Relaxed surfaces of SrCa2O3 (P-3m1)

Miller indices refer to the conventional cell with roughly a = 3.5 Å, c = 8.5 Å. A slab's termination, or an adsorbate's site, needn't be the most stable one. Unless it was free, the lattice is the bulk crystal's, which may come from another functional.

A (10-12) slab (10 Ca, 15 O and 5 Sr atoms), relaxed in r2SCAN:
30
Lattice="3.474 0 0 0 10.4436 0 0 0 25.3687" pbc="T T F"
Sr 0 7.015 7.662
Ca 0 3.425 7.829
O 1.737 5.144 7.751
Ca 0 0.051 7.896
O 1.737 1.737 7.89
O 1.737 8.83 7.86
O 0 0.013 10.242
Ca 1.737 1.712 10.229
O 0 3.408 10.168
Sr 1.737 5.269 10.201
O 0 7.09 10.215
Ca 1.737 8.754 10.238
O 1.737 1.663 12.636
Sr 0 3.51 12.684
O 1.737 5.357 12.733
Ca 0 7.046 12.709
O 1.737 8.732 12.684
Ca 0 10.418 12.659
Ca 1.737 5.308 15.139
O 0 7.008 15.127
Ca 1.737 8.71 15.131
Sr 1.737 1.751 15.167
O 0 3.612 15.2
O 0 10.374 15.154
Ca 0 3.596 17.54
O 1.737 5.283 17.479
Ca 0 6.969 17.472
O 1.737 8.634 17.509
O 1.737 1.876 17.618
Sr 0 0.005 17.706

A (10-12) slab (16 Ca, 24 O and 8 Sr atoms), relaxed in r2SCAN with the first 16 atoms held:
48
Lattice="3.474 0 0 0 10.4436 0 0 0 32.7457" pbc="T T F"
Ca 0 7.038 12.718
O 1.737 5.345 12.751
Sr 1.737 1.777 15.143
O 0 6.999 15.143
Ca 1.737 8.692 15.11
O 0 10.386 15.077
O 0 3.611 15.21
Ca 1.737 5.305 15.177
O 1.737 8.652 17.536
Sr 0 0.043 17.602
Ca 0 3.572 17.636
O 1.737 5.265 17.602
Ca 0 6.959 17.569
O 1.737 1.878 17.669
Ca 1.737 5.225 20.028
O 0 6.919 19.995
Sr 0 7.011 7.664
Ca 0 3.421 7.829
O 1.737 5.14 7.754
Ca 0 0.047 7.895
O 1.737 1.734 7.889
O 1.737 8.824 7.86
O 0 0.009 10.237
Ca 1.737 1.711 10.229
O 0 3.407 10.168
Sr 1.737 5.266 10.204
O 0 7.083 10.218
Ca 1.737 8.748 10.239
O 1.737 1.671 12.633
Sr 0 3.517 12.683
O 1.737 8.717 12.683
Ca 0 10.416 12.655
O 0 0.149 20.112
Ca 1.737 1.847 20.091
O 0 3.546 20.063
Sr 1.737 8.747 20.063
Ca 0 0.11 22.517
O 1.737 1.811 22.508
Ca 0 3.515 22.507
O 1.737 5.181 22.528
Sr 0 6.998 22.542
O 1.737 8.856 22.578
O 0 0.086 24.857
Ca 1.737 1.773 24.85
O 0 3.44 24.886
Ca 1.737 8.842 24.916
O 0 7.123 24.992
Sr 1.737 5.253 25.081
